Relaxed point defects in Ge3TeSe2 (Cm)

Each is one defect in a periodic cell, named by the atoms that it adds and removes. Nearby atoms may have rearranged, and its site needn't be the most stable one. Unless it was free, the lattice is the bulk crystal's, which may come from another functional.

One Se vacancy (Ge24Se15Te8, charge +2), relaxed in r2SCAN+rVV10:
47
Lattice="-5.8179 5.99 -7.1284 -5.8179 -5.99 -7.1284 -8.0602 5.99 7.0704" pbc="T T T"
Ge -10.32 2.096 -10.679
Te -11.538 0.038 -9.285
Se -11.644 4.039 -9.287
Se -8.056 -1.968 -9.24
Se -8.123 1.94 -9.237
Ge -6.058 -2.118 -7.347
Ge -12.841 5.903 -7.15
Ge -9.464 0.001 -7.108
Ge -12.679 2.092 -7.093
Ge -16.155 3.932 -7.126
Ge -9.217 3.898 -7.073
Se -7.042 -3.959 -5.861
Se -10.48 -1.969 -5.773
Se -13.885 4.01 -5.771
Se -6.939 4.024 -5.756
Te -6.922 -0.091 -5.732
Se -10.408 1.979 -5.746
Te -17.336 6.018 -5.737
Te -10.423 5.968 -5.682
Ge -8.073 2.115 -3.661
Ge -11.757 -0.019 -3.646
Ge -14.989 2.028 -3.588
Ge -11.558 3.894 -3.608
Ge -8.221 5.95 -3.643
Ge -15.182 6.016 -3.585
Ge -11.575 8.064 -3.582
Ge -4.762 0.011 -3.525
Ge -4.576 3.911 -3.527
Ge -8.028 -2.058 -3.441
Se -9.203 4.017 -2.356
Se -12.737 1.941 -2.292
Se -12.815 10.002 -2.29
Se -5.779 1.978 -2.236
Te -12.718 5.999 -2.181
Te -9.299 0.126 -2.11
Se -9.295 7.858 -2.121
Te -2.313 0.018 -2.049
Ge -10.395 6.211 -0.28
Ge -10.203 1.946 -0.059
Ge -13.838 8.029 -0.065
Ge -0.161 0.037 0.002
Ge -3.527 2.052 0
Ge -6.875 3.881 0
Se -11.503 7.984 1.2
Se -8.022 1.9 1.316
Te -8.093 5.992 1.389
Ge -9.253 3.895 3.576

One Se vacancy (Ge24Se15Te8, charge -2), relaxed in r2SCAN+rVV10:
47
Lattice="-5.8179 5.99 -7.1284 -5.8179 -5.99 -7.1284 -8.0602 5.99 7.0704" pbc="T T T"
Ge -10.295 2.19 -10.499
Se -8.068 -1.968 -9.427
Te -11.585 0.094 -9.314
Se -8.065 1.981 -9.319
Se -11.553 4.086 -9.333
Ge -9.383 0.062 -7.172
Ge -12.736 2.004 -7.188
Ge -9.239 3.951 -7.16
Ge -16.212 3.927 -7.147
Se -6.978 -3.996 -5.865
Se -10.383 -1.919 -5.836
Se -10.428 2.009 -5.827
Se -13.892 4.115 -5.836
Se -6.927 4.114 -5.824
Te -17.326 6.088 -5.772
Te -10.415 6.051 -5.783
Te -6.917 0.079 -5.71
Ge -4.602 -0.195 -3.757
Ge -11.785 0.028 -3.731
Ge -14.95 2.109 -3.676
Ge -4.508 3.813 -3.727
Ge -8.233 6.083 -3.718
Ge -8.106 -2.015 -3.64
Ge -8.01 2.157 -3.62
Ge -11.484 3.977 -3.606
Ge -15 5.945 -3.639
Ge -11.559 8.121 -3.595
Se -9.249 8.008 -2.352
Te -9.245 0.078 -2.252
Se -12.688 2.014 -2.33
Se -5.732 2.051 -2.335
Se -9.223 4.134 -2.336
Se -12.676 10.052 -2.293
Te -2.277 0.045 -2.168
Te -12.578 6.035 -2.084
Ge -7.1 0.049 -0.11
Ge -0.066 0.042 -0.075
Ge -3.405 2.115 -0.08
Ge -6.866 3.976 -0.049
Ge -13.733 8.17 -0.012
Ge -10.393 2.266 0.118
Ge -13.727 3.932 0.091
Te -8.221 5.981 1.247
Se -8.033 2.036 1.276
Se -11.559 8.121 1.407
Ge -11.746 3.692 1.802
Ge -9.361 3.926 3.411

One Se vacancy (Ge24Se15Te8, charge -3, atomic moments summing to 0.6 μB), relaxed in r2SCAN+rVV10:
47
Lattice="-5.8179 5.99 -7.1284 -5.8179 -5.99 -7.1284 -8.0602 5.99 7.0704" pbc="T T T"
Ge -10.29 2.257 -10.728
Se -8.074 -1.957 -9.406
Se -8.088 1.988 -9.36
Se -11.566 4.079 -9.368
Te -11.598 0.063 -9.27
Ge -9.399 0.05 -7.203
Ge -12.735 1.994 -7.197
Ge -9.248 3.939 -7.189
Ge -16.213 3.912 -7.11
Se -6.958 -4.006 -5.835
Se -10.38 -1.934 -5.827
Se -10.42 2.004 -5.849
Se -13.896 4.09 -5.828
Se -6.941 4.084 -5.831
Te -10.406 6.037 -5.777
Te -6.913 0.066 -5.717
Te -17.342 6.06 -5.729
Ge -4.622 -0.151 -3.754
Ge -11.791 0.008 -3.729
Ge -14.965 2.122 -3.678
Ge -4.534 3.854 -3.666
Ge -8.212 6.054 -3.675
Ge -8.084 -2.019 -3.633
Ge -8.01 2.121 -3.59
Ge -11.493 3.962 -3.599
Ge -15.028 5.979 -3.639
Ge -11.56 8.118 -3.585
Se -12.691 1.995 -2.328
Se -5.75 2.007 -2.282
Se -9.24 4.092 -2.306
Se -9.236 7.999 -2.339
Se -12.671 10.048 -2.284
Te -9.252 0.049 -2.233
Te -2.278 0.047 -2.169
Te -12.588 6.018 -2.087
Ge -7.104 0.061 -0.101
Ge -3.397 2.116 -0.054
Ge -6.863 4.01 -0.075
Ge -0.073 0.03 -0.05
Ge -13.724 8.157 -0.009
Ge -10.399 2.269 0.12
Ge -13.674 3.954 0.093
Se -8.054 2.022 1.288
Te -8.215 5.995 1.271
Se -11.569 8.104 1.434
Ge -11.596 3.926 1.668
Ge -9.382 3.939 3.369

One Te vacancy (Ge24Se16Te7, charge +2), relaxed in r2SCAN+rVV10:
47
Lattice="-5.8179 5.99 -7.1284 -5.8179 -5.99 -7.1284 -8.0602 5.99 7.0704" pbc="T T T"
Ge -10.353 2.089 -10.665
Se -11.509 3.987 -9.368
Se -8.139 -1.982 -9.225
Te -11.617 -0.007 -9.237
Se -8.142 1.999 -9.202
Ge -16.101 3.742 -7.277
Ge -9.404 0.006 -7.11
Ge -12.669 2.032 -7.128
Ge -9.275 3.903 -7.074
Ge -5.933 5.987 -7.127
Se -13.936 3.985 -5.877
Se -6.951 -4.073 -5.794
Se -10.403 -1.95 -5.751
Se -10.409 1.96 -5.757
Se -6.973 4.093 -5.757
Te -6.915 0.004 -5.68
Te -10.457 6.001 -5.676
Ge -8.027 -2.053 -3.611
Ge -11.739 -0.001 -3.643
Ge -8.027 2.024 -3.628
Ge -15.005 2.117 -3.554
Ge -11.6 3.894 -3.613
Ge -4.556 3.903 -3.553
Ge -15.333 5.994 -3.575
Ge -11.603 8.079 -3.625
Ge -4.692 -0.006 -3.548
Ge -8.295 5.973 -3.422
Se -12.74 1.981 -2.29
Te -12.857 5.993 -2.256
Se -12.754 10.007 -2.307
Te -9.196 -0.003 -2.237
Se -5.706 2.004 -2.249
Se -9.344 3.895 -2.147
Se -9.347 8.087 -2.138
Te -2.191 0.012 -1.999
Ge -10.271 2.222 -0.181
Ge -7.092 -0.011 -0.059
Ge -13.859 3.855 -0.055
Ge -10.55 5.977 -0.07
Ge -6.828 3.961 -0.001
Ge -13.853 8.127 -0.03
Ge -3.452 2.088 0.051
Se -8.118 1.999 1.229
Se -11.536 4.011 1.216
Se -11.514 7.962 1.243
Te -8.085 5.994 1.397
Ge -9.192 3.882 3.582

One Te vacancy (Ge24Se16Te7, charge -2), relaxed in r2SCAN+rVV10:
47
Lattice="-5.8179 5.99 -7.1284 -5.8179 -5.99 -7.1284 -8.0602 5.99 7.0704" pbc="T T T"
Ge -11.536 0.027 -14.081
Ge -10.274 1.885 -10.879
Se -8.112 1.996 -9.416
Se -8.09 -1.906 -9.313
Te -11.605 0.11 -9.24
Ge -9.405 0.043 -7.19
Ge -12.733 2.159 -7.184
Ge -9.206 3.948 -7.2
Ge -16.294 4.123 -7.015
Se -10.421 2.025 -5.867
Se -10.378 -1.919 -5.82
Se -13.892 4.14 -5.839
Se -6.941 4.064 -5.841
Te -10.359 6.021 -5.761
Se -6.92 -3.953 -5.739
Te -6.944 0.084 -5.718
Ge -17.637 5.579 -5.336
Ge -4.592 -0.148 -3.781
Ge -15.351 6.001 -3.787
Ge -11.644 0.049 -3.676
Ge -11.592 8.106 -3.714
Ge -8.046 -1.975 -3.574
Ge -14.88 2.063 -3.631
Ge -8.014 2.178 -3.601
Ge -11.504 3.976 -3.647
Ge -8.285 6.045 -3.646
Ge -4.516 4.081 -3.355
Se -5.714 -1.961 -2.378
Se -12.651 2.024 -2.333
Se -5.725 2.095 -2.3
Se -9.252 4.061 -2.289
Te -12.726 6.026 -2.26
Se -9.246 8.03 -2.342
Te -2.207 0.02 -2.143
Te -9.24 0.16 -2.126
Ge -10.591 6.021 -0.098
Ge -13.804 8.1 -0.113
Ge -7.055 0.123 -0.047
Ge -3.318 2.119 0.004
Ge -6.868 3.865 -0.015
Ge -13.77 4.008 0.013
Se -11.57 8.027 1.224
Se -7.993 2.023 1.288
Se -11.579 4.159 1.371
Te -8.058 6.061 1.362
Ge -9.148 3.943 3.467
Se -6.861 4.059 4.786

One Te vacancy (Ge24Se16Te7, charge -3, atomic moments summing to 0.6 μB), relaxed in r2SCAN+rVV10:
47
Lattice="-5.8179 5.99 -7.1284 -5.8179 -5.99 -7.1284 -8.0602 5.99 7.0704" pbc="T T T"
Ge -11.509 0.04 -14.098
Ge -10.259 1.89 -10.907
Se -8.063 -1.901 -9.364
Se -8.099 1.992 -9.438
Se -11.567 4.017 -9.444
Te -11.588 0.067 -9.287
Ge -9.415 0.036 -7.214
Ge -12.729 2.167 -7.211
Ge -9.187 3.953 -7.187
Ge -16.256 4.152 -7.013
Se -10.418 2.016 -5.881
Se -6.915 -3.965 -5.759
Se -10.377 -1.925 -5.846
Se -13.879 4.11 -5.839
Se -6.931 4.066 -5.801
Te -10.355 6.013 -5.77
Te -6.959 0.071 -5.708
Ge -17.479 5.807 -5.479
Ge -15.313 6.029 -3.829
Ge -4.673 -0.058 -3.674
Ge -11.675 0.048 -3.679
Ge -11.6 8.093 -3.717
Ge -14.917 2.106 -3.639
Ge -11.514 3.973 -3.629
Ge -4.456 4.128 -3.612
Ge -8.265 6.025 -3.629
Ge -8.053 -2.003 -3.545
Ge -8.004 2.123 -3.515
Se -12.671 2.013 -2.324
Se -9.25 4.052 -2.259
Se -9.245 8.003 -2.332
Se -5.807 2.001 -2.171
Te -12.716 6.028 -2.244
Te -2.22 0.034 -2.145
Te -9.295 0.096 -2.086
Ge -7.034 0.15 -0.091
Ge -13.804 8.106 -0.06
Ge -3.336 2.121 -0.039
Ge -6.877 3.829 -0.043
Ge -13.755 4.009 0.023
Ge -10.609 6.011 -0.027
Se -7.994 2.012 1.314
Se -11.597 8.011 1.305
Se -11.603 4.158 1.417
Te -8.056 6.035 1.351
Ge -9.168 3.963 3.444
Se -6.874 4.05 4.775

One Ge vacancy (Ge23Se16Te8, charge -2), relaxed in r2SCAN+rVV10:
47
Lattice="-5.8179 5.99 -7.1284 -5.8179 -5.99 -7.1284 -8.0602 5.99 7.0704" pbc="T T T"
Ge -10.441 2.094 -10.722
Se -8.128 1.977 -9.366
Se -11.601 4.037 -9.375
Se -8.105 -1.96 -9.347
Te -11.564 0.003 -9.292
Ge -12.73 2.086 -7.182
Ge -16.221 3.911 -7.177
Ge -9.366 0.016 -7.118
Ge -5.789 2.05 -7.064
Ge -9.249 3.918 -7.107
Ge -6.021 6.044 -7.023
Se -13.909 4.031 -5.86
Se -10.41 -1.959 -5.776
Se -10.442 1.975 -5.826
Te -6.919 -0.027 -5.712
Se -7.022 4.034 -5.71
Te -17.36 6.016 -5.74
Te -10.451 5.976 -5.684
Se -7.015 -4.058 -5.632
Ge -8.004 2.001 -3.653
Ge -8.185 6.04 -3.674
Ge -8.088 -2.09 -3.584
Ge -11.738 0.011 -3.603
Ge -4.797 0.01 -3.614
Ge -14.969 2.072 -3.586
Ge -4.525 3.91 -3.557
Ge -15.178 5.985 -3.622
Ge -11.601 8.041 -3.564
Ge -11.488 3.927 -3.513
Se -9.245 7.973 -2.258
Se -12.729 10.023 -2.308
Se -12.741 1.975 -2.238
Se -5.766 1.974 -2.244
Se -9.257 4.047 -2.196
Te -9.245 0.006 -2.149
Te -2.308 0.018 -2.129
Te -12.75 5.959 -2.105
Ge -7.081 0.007 -0.064
Ge -10.37 2.184 0.034
Ge -6.871 3.908 -0.021
Ge -10.542 5.887 -0.007
Ge -3.349 2.051 0.11
Se -8.033 1.969 1.327
Se -11.542 7.941 1.308
Se -11.46 4.012 1.404
Te -8.04 6.014 1.394
Ge -9.289 3.926 3.441

One interstitial Se atom (Ge24Se17Te8, charge -2), loosely relaxed in r2SCAN+rVV10:
49
Lattice="-5.8179 5.99 -7.1284 -5.8179 -5.99 -7.1284 -8.0602 5.99 7.0704" pbc="T T T"
Ge -10.29 2.124 -10.728
Se -8.174 -2.013 -9.303
Te -11.642 0.114 -9.324
Se -8.197 2.174 -9.006
Se -13.131 2.951 -7.666
Ge -9.405 -0.002 -7.225
Ge -15.895 3.89 -7.156
Ge -12.952 5.588 -7.164
Ge -9.228 3.768 -7.131
Te -17.406 6.023 -5.874
Se -7.001 -4.008 -5.828
Se -10.441 -1.96 -5.812
Te -6.917 0.079 -5.777
Se -6.966 4.033 -5.779
Se -10.155 1.864 -5.721
Te -10.517 5.931 -5.686
Ge -12.824 2.315 -5.434
Se -14.299 4.637 -5.267
Ge -4.651 0.131 -3.898
Ge -8.105 -2.038 -3.825
Ge -8.263 5.992 -3.754
Ge -11.648 7.998 -3.838
Ge -8.05 2.054 -3.676
Ge -4.689 3.982 -3.599
Ge -11.755 -0.009 -3.514
Ge -15 2.061 -3.514
Ge -11.549 3.949 -3.466
Ge -15.398 6.089 -3.48
Se -5.641 -1.811 -2.695
Se -9.43 7.987 -2.616
Se -5.748 1.957 -2.365
Se -9.237 4.038 -2.286
Te -9.211 -0.018 -2.238
Te -12.804 6.045 -2.179
Se -12.729 10.022 -2.248
Te -2.352 0.031 -2.14
Se -12.79 1.969 -2.05
Ge -10.501 5.998 -0.176
Ge -0.148 0.025 -0.057
Ge -10.357 2.1 -0.099
Ge -6.924 3.807 -0.123
Ge -13.837 3.912 -0.076
Ge -13.759 8.157 -0.094
Ge -3.524 2.051 0.008
Se -8.137 2.029 1.197
Se -11.549 4.08 1.186
Se -11.425 7.977 1.199
Te -8.111 5.737 1.373
Ge -9.154 3.946 3.551

One interstitial Se atom (Ge24Se17Te8, charge -1, atomic moments summing to 0.7 μB), loosely relaxed in r2SCAN+rVV10:
49
Lattice="-5.8179 5.99 -7.1284 -5.8179 -5.99 -7.1284 -8.0602 5.99 7.0704" pbc="T T T"
Ge -10.346 2.128 -10.737
Se -8.178 -2.028 -9.304
Te -11.645 0.129 -9.299
Se -8.184 2.132 -9.1
Se -13.163 3.035 -7.617
Ge -9.377 -0.039 -7.269
Ge -9.242 3.767 -7.184
Ge -15.95 3.934 -7.097
Ge -12.968 5.67 -7.127
Se -10.418 -2.011 -5.867
Se -7.004 -4.014 -5.825
Te -6.912 0.078 -5.771
Se -10.136 1.846 -5.789
Se -6.988 4.026 -5.812
Te -17.435 6.065 -5.818
Te -10.493 5.896 -5.713
Ge -12.748 2.275 -5.432
Se -14.291 4.626 -5.251
Ge -4.654 0.127 -3.864
Ge -8.127 -2.033 -3.806
Ge -11.659 8.001 -3.828
Ge -8.066 2.065 -3.679
Ge -8.278 5.999 -3.731
Ge -4.694 3.984 -3.578
Ge -11.754 0.012 -3.507
Ge -14.968 2.05 -3.528
Ge -11.554 3.926 -3.453
Ge -15.394 6.031 -3.451
Se -5.664 -1.799 -2.661
Se -9.439 7.983 -2.6
Se -5.746 1.961 -2.354
Se -9.245 4.035 -2.276
Se -12.715 10.014 -2.29
Te -9.219 -0.001 -2.226
Te -2.32 0.007 -2.172
Te -12.809 6.035 -2.188
Se -12.782 1.966 -2.035
Ge -10.497 6.018 -0.172
Ge -10.375 2.118 -0.081
Ge -6.895 3.793 -0.147
Ge -13.839 3.915 -0.059
Ge -13.762 8.159 -0.076
Ge -0.165 0.029 -0.042
Ge -3.505 2.011 -0.021
Se -8.122 2.051 1.202
Se -11.543 4.106 1.196
Se -11.435 7.991 1.238
Te -8.079 5.748 1.335
Ge -9.134 3.939 3.491

One interstitial Te atom (Ge24Se16Te9, charge -2), loosely relaxed in r2SCAN+rVV10:
49
Lattice="-5.8179 5.99 -7.1284 -5.8179 -5.99 -7.1284 -8.0602 5.99 7.0704" pbc="T T T"
Ge -10.259 2.076 -10.77
Te -11.615 0.046 -9.369
Se -8.171 -2.016 -9.297
Se -8.23 2.105 -8.998
Te -13.043 2.876 -7.728
Ge -9.375 0.019 -7.222
Ge -15.887 3.854 -7.216
Ge -9.225 3.738 -7.14
Ge -12.969 5.687 -7.125
Te -17.398 5.999 -5.898
Se -7.006 -4.022 -5.836
Se -10.443 -1.985 -5.82
Te -6.892 0.075 -5.793
Se -6.964 4.001 -5.8
Se -10.111 1.846 -5.672
Te -10.534 5.892 -5.68
Ge -12.835 2.27 -5.304
Se -14.308 4.596 -5.29
Ge -8.081 -2.03 -3.876
Ge -4.619 0.187 -3.915
Ge -11.664 7.984 -3.881
Ge -8.233 5.967 -3.806
Ge -8.052 2.039 -3.715
Ge -4.659 3.934 -3.625
Ge -11.75 -0.016 -3.486
Ge -14.985 2.04 -3.461
Ge -11.512 3.968 -3.492
Ge -15.388 6.077 -3.514
Se -5.597 -1.814 -2.8
Se -9.44 7.957 -2.692
Se -5.729 1.94 -2.36
Te -9.196 -0.028 -2.253
Se -9.226 4.027 -2.317
Te -12.8 6.027 -2.195
Se -12.722 9.997 -2.231
Te -2.354 -0.007 -2.125
Se -12.801 1.929 -2.001
Ge -10.478 5.959 -0.223
Ge -0.143 0.024 -0.079
Ge -10.361 2.077 -0.124
Ge -6.902 3.798 -0.108
Ge -13.828 3.903 -0.086
Ge -13.71 8.152 -0.117
Ge -3.527 2.039 0.005
Se -11.395 7.947 1.149
Se -8.161 2.036 1.234
Se -11.535 4.054 1.151
Te -8.13 5.682 1.406
Ge -9.144 3.911 3.555

One interstitial Te atom (Ge24Se16Te9, charge -1, atomic moments summing to 0.7 μB), loosely relaxed in r2SCAN+rVV10:
49
Lattice="-5.8179 5.99 -7.1284 -5.8179 -5.99 -7.1284 -8.0602 5.99 7.0704" pbc="T T T"
Ge -10.316 2.082 -10.786
Se -8.168 -2.056 -9.322
Te -11.623 0.092 -9.336
Se -8.197 2.099 -9.094
Te -13.069 2.973 -7.654
Ge -9.353 -0.052 -7.287
Ge -9.273 3.727 -7.197
Ge -15.957 3.919 -7.128
Ge -12.975 5.788 -7.075
Se -10.419 -2.015 -5.879
Se -7.005 -4.021 -5.829
Te -6.896 0.078 -5.798
Se -10.085 1.791 -5.752
Se -7.006 4.001 -5.844
Te -17.43 6.039 -5.845
Te -10.502 5.886 -5.701
Ge -12.682 2.137 -5.3
Se -14.274 4.587 -5.282
Ge -8.125 -2.034 -3.889
Ge -4.634 0.154 -3.916
Ge -11.66 7.982 -3.862
Ge -8.263 5.977 -3.769
Ge -8.054 2.047 -3.705
Ge -4.667 3.945 -3.605
Ge -11.737 0.01 -3.452
Ge -14.952 2.026 -3.505
Ge -11.542 3.92 -3.452
Ge -15.385 6.009 -3.484
Se -5.658 -1.817 -2.788
Se -9.425 7.961 -2.667
Se -5.721 1.942 -2.376
Se -9.24 4.023 -2.289
Se -12.702 9.995 -2.254
Te -9.196 -0.01 -2.234
Te -2.33 -0.009 -2.17
Te -12.8 6.023 -2.203
Se -12.787 1.952 -1.975
Ge -6.887 3.78 -0.156
Ge -10.474 5.997 -0.206
Ge -0.168 0.015 -0.064
Ge -10.377 2.094 -0.105
Ge -13.822 3.901 -0.068
Ge -13.744 8.165 -0.102
Ge -3.503 2.002 -0.024
Se -8.139 2.065 1.241
Se -11.525 4.09 1.161
Se -11.422 7.973 1.219
Te -8.093 5.676 1.355
Ge -9.123 3.914 3.52

One interstitial Ge atom (Ge25Se16Te8, charge +4), loosely relaxed in r2SCAN+rVV10:
49
Lattice="-5.8179 5.99 -7.1284 -5.8179 -5.99 -7.1284 -8.0602 5.99 7.0704" pbc="T T T"
Ge -10.388 2.123 -10.703
Se -8.099 -2.004 -9.28
Te -11.533 -0.023 -9.286
Se -8.179 1.993 -9.315
Se -11.406 4.149 -9.31
Ge -9.441 0.081 -7.227
Ge -12.712 2.074 -7.179
Ge -16.171 3.967 -7.154
Ge -5.832 -2.147 -7.076
Ge -9.225 3.892 -7.081
Ge -12.894 6.001 -7.072
Se -10.447 -1.905 -5.971
Se -13.934 4.005 -5.858
Se -10.364 1.943 -5.788
Se -6.991 -3.984 -5.72
Te -6.988 -0.069 -5.691
Se -6.898 4.029 -5.748
Te -17.341 6 -5.738
Te -10.371 6.03 -5.647
Ge -12.131 7.99 -3.795
Ge -4.675 0.114 -3.601
Ge -15.003 2.124 -3.589
Ge -7.969 2.18 -3.585
Ge -11.541 3.892 -3.624
Ge -7.687 -1.738 -3.53
Ge -11.843 -0.049 -3.542
Ge -4.555 3.895 -3.527
Ge -8.233 5.91 -3.549
Ge -15.259 5.973 -3.541
Ge -10.091 -2.533 -3.118
Se -12.695 1.979 -2.252
Se -9.238 3.977 -2.279
Se -13.05 9.934 -2.315
Se -5.676 1.974 -2.214
Te -12.715 5.937 -2.163
Te -2.305 0.045 -2.133
Te -9.059 0.179 -2.07
Se -9.121 7.521 -1.876
Ge -6.934 3.99 -0.088
Ge -10.498 2.111 -0.027
Ge -3.436 2.105 -0.038
Ge -10.552 6.024 -0.037
Ge -13.805 8.139 -0.007
Ge -0.149 0.06 0.071
Se -8.064 2.019 1.314
Se -11.503 8.027 1.253
Se -11.595 3.92 1.354
Te -8.038 6.017 1.441
Ge -9.45 3.947 3.459

One interstitial Ge atom (Ge25Se16Te8, charge +2), loosely relaxed in r2SCAN+rVV10:
49
Lattice="-5.8179 5.99 -7.1284 -5.8179 -5.99 -7.1284 -8.0602 5.99 7.0704" pbc="T T T"
Ge -10.391 2.128 -10.701
Se -11.523 4.01 -9.425
Se -8.17 -2.026 -9.306
Te -11.566 0.067 -9.279
Se -8.14 2.085 -9.235
Ge -13.827 3.541 -7.919
Ge -9.292 -0.068 -7.167
Ge -5.836 2.115 -7.15
Ge -9.281 3.898 -7.245
Ge -16.482 3.975 -7.175
Ge -12.426 1.581 -7.139
Ge -12.937 6.043 -6.876
Se -6.921 -3.972 -5.759
Se -10.361 -1.935 -5.774
Se -10.351 1.897 -5.81
Se -6.982 4.059 -5.837
Te -6.903 0.008 -5.698
Te -10.4 6.01 -5.688
Te -17.356 6.068 -5.73
Se -13.925 4.28 -5.305
Ge -8.286 -2.027 -3.878
Ge -8.185 5.851 -3.697
Ge -11.651 8.039 -3.653
Ge -11.701 0.023 -3.571
Ge -4.758 0.009 -3.588
Ge -14.974 2.092 -3.578
Ge -8.036 2.18 -3.583
Ge -4.572 3.804 -3.551
Ge -11.633 3.953 -3.619
Ge -15.243 5.914 -3.577
Se -9.245 7.887 -2.52
Se -12.724 2.009 -2.25
Te -9.209 0.12 -2.241
Se -5.753 1.989 -2.238
Se -9.178 4.047 -2.187
Te -12.758 6.031 -2.155
Te -2.295 0.031 -2.08
Se -12.625 10.02 -2.141
Ge -10.385 2.113 -0.088
Ge -13.801 3.91 -0.051
Ge -10.564 6.017 -0.142
Ge -0.17 0.027 0.004
Ge -3.404 2.073 0.025
Ge -6.957 3.859 -0.018
Se -11.514 4.098 1.239
Se -11.599 8.019 1.29
Se -8.138 2.085 1.408
Te -8.084 5.935 1.413
Ge -9.163 3.889 3.676

Se in place of one Ge atom (Ge23Se17Te8, charge +2), loosely relaxed in r2SCAN+rVV10:
48
Lattice="-5.8179 5.99 -7.1284 -5.8179 -5.99 -7.1284 -8.0602 5.99 7.0704" pbc="T T T"
Ge -10.457 2.095 -10.702
Se -8.218 -1.947 -9.446
Se -8.174 1.941 -9.435
Te -11.584 0.004 -9.266
Se -11.62 4.001 -9.312
Ge -16.187 3.928 -7.195
Ge -9.263 3.893 -7.165
Ge -9.496 -0.053 -7.148
Ge -12.711 2.097 -7.138
Ge -12.882 5.972 -7.132
Se -6.042 -1.911 -6.931
Se -6.926 4.002 -5.893
Se -7.042 -4.141 -5.768
Se -10.444 -2.016 -5.773
Se -10.413 1.945 -5.826
Se -13.874 4.009 -5.81
Te -17.347 6 -5.765
Te -6.939 0.091 -5.706
Te -10.407 5.951 -5.705
Ge -15.004 2.112 -3.652
Ge -15.198 5.974 -3.676
Ge -11.54 3.883 -3.559
Ge -4.628 3.948 -3.601
Ge -8.226 6.042 -3.642
Ge -8.093 -2.072 -3.549
Ge -11.723 -0.004 -3.494
Ge -4.844 -0.032 -3.508
Ge -8.044 2.079 -3.544
Ge -11.564 8.038 -3.496
Se -9.179 3.99 -2.322
Se -9.219 7.96 -2.262
Te -2.319 -0.005 -2.186
Se -12.74 1.978 -2.248
Se -5.778 1.99 -2.224
Se -12.626 9.934 -2.151
Te -9.219 0.027 -2.14
Te -12.706 5.914 -2.087
Ge -13.728 8.177 -0.144
Ge -0.166 0.002 -0.034
Ge -3.478 2.039 -0.002
Ge -6.894 3.873 0.011
Ge -10.478 5.97 0.042
Ge -10.332 2.161 0.06
Se -11.526 7.976 1.263
Se -8.046 1.958 1.36
Te -7.992 5.989 1.426
Se -11.247 4.076 1.605
Ge -9.296 3.887 3.426

Se in place of one Ge atom (Ge23Se17Te8, charge +1, atomic moments summing to 0.7 μB), relaxed in r2SCAN+rVV10:
48
Lattice="-5.8179 5.99 -7.1284 -5.8179 -5.99 -7.1284 -8.0602 5.99 7.0704" pbc="T T T"
Ge -10.441 2.096 -10.698
Se -8.234 -1.968 -9.49
Se -8.154 1.948 -9.421
Te -11.594 0.007 -9.277
Se -11.603 4.019 -9.323
Ge -9.488 -0.028 -7.16
Ge -16.193 3.932 -7.191
Ge -9.274 3.888 -7.175
Ge -12.721 2.104 -7.149
Ge -12.877 5.976 -7.138
Se -6.141 -1.966 -6.873
Se -6.929 3.999 -5.91
Se -10.429 -1.99 -5.77
Se -10.42 1.959 -5.83
Se -13.874 4.02 -5.811
Te -17.35 6.021 -5.771
Se -7.046 -4.161 -5.73
Te -6.987 0.122 -5.694
Te -10.408 5.956 -5.707
Ge -15.014 2.096 -3.664
Ge -15.201 5.967 -3.685
Ge -4.642 3.932 -3.615
Ge -8.219 6.058 -3.642
Ge -8.087 -2.069 -3.545
Ge -11.726 -0.005 -3.495
Ge -4.819 -0.024 -3.541
Ge -8.044 2.074 -3.529
Ge -11.543 3.889 -3.541
Ge -11.583 8.025 -3.488
Se -9.173 4.014 -2.322
Se -9.211 7.96 -2.256
Te -2.313 0.013 -2.186
Se -12.731 1.981 -2.234
Se -5.772 1.975 -2.219
Te -9.215 0.027 -2.129
Te -12.732 5.912 -2.085
Se -12.633 9.945 -2.144
Ge -0.15 -0.007 -0.052
Ge -13.736 8.151 -0.133
Ge -3.469 2.042 0.008
Ge -6.875 3.882 0.026
Ge -10.467 5.943 0.031
Ge -10.309 2.156 0.066
Se -11.502 7.965 1.268
Se -8.013 1.947 1.374
Te -7.989 6.007 1.427
Se -11.229 4.04 1.572
Ge -9.3 3.896 3.41

Te in place of one Ge atom (Ge23Se16Te9, charge +2), loosely relaxed in r2SCAN+rVV10:
48
Lattice="-5.8179 5.99 -7.1284 -5.8179 -5.99 -7.1284 -8.0602 5.99 7.0704" pbc="T T T"
Ge -10.45 2.081 -10.675
Se -8.195 -1.967 -9.418
Se -8.169 1.953 -9.401
Te -11.606 -0.006 -9.268
Se -11.609 4.017 -9.305
Ge -16.177 3.926 -7.173
Ge -9.253 3.892 -7.156
Te -5.874 -1.965 -7.071
Ge -9.513 -0.041 -7.147
Ge -12.712 2.092 -7.144
Ge -12.89 5.967 -7.137
Ge -5.971 5.968 -7.149
Se -6.936 3.999 -5.853
Se -10.426 1.952 -5.821
Se -13.89 4.011 -5.81
Se -7.058 -4.171 -5.732
Se -10.462 -2.007 -5.749
Te -6.976 0.144 -5.663
Te -17.35 5.994 -5.743
Te -10.427 5.951 -5.707
Ge -15.2 5.978 -3.668
Ge -11.696 -0.018 -3.551
Ge -15.007 2.08 -3.644
Ge -11.529 3.87 -3.598
Ge -4.635 3.931 -3.578
Ge -8.254 6.026 -3.624
Ge -8.061 -2.067 -3.534
Ge -4.805 -0.024 -3.518
Ge -8.049 2.085 -3.524
Ge -11.531 8.106 -3.535
Se -12.729 1.962 -2.28
Se -9.213 3.992 -2.3
Se -9.238 7.973 -2.257
Te -2.304 -0.009 -2.152
Se -5.783 1.986 -2.214
Te -12.683 5.95 -2.152
Se -12.652 9.976 -2.198
Te -9.228 0.026 -2.138
Ge -13.76 8.16 -0.12
Ge -3.5 2.035 0.014
Ge -10.323 2.114 0.038
Ge -6.905 3.874 0.014
Ge -10.47 6.009 0.001
Se -11.532 7.984 1.266
Se -8.073 1.948 1.356
Te -8.022 5.994 1.413
Se -11.29 4.092 1.55
Ge -9.264 3.891 3.485
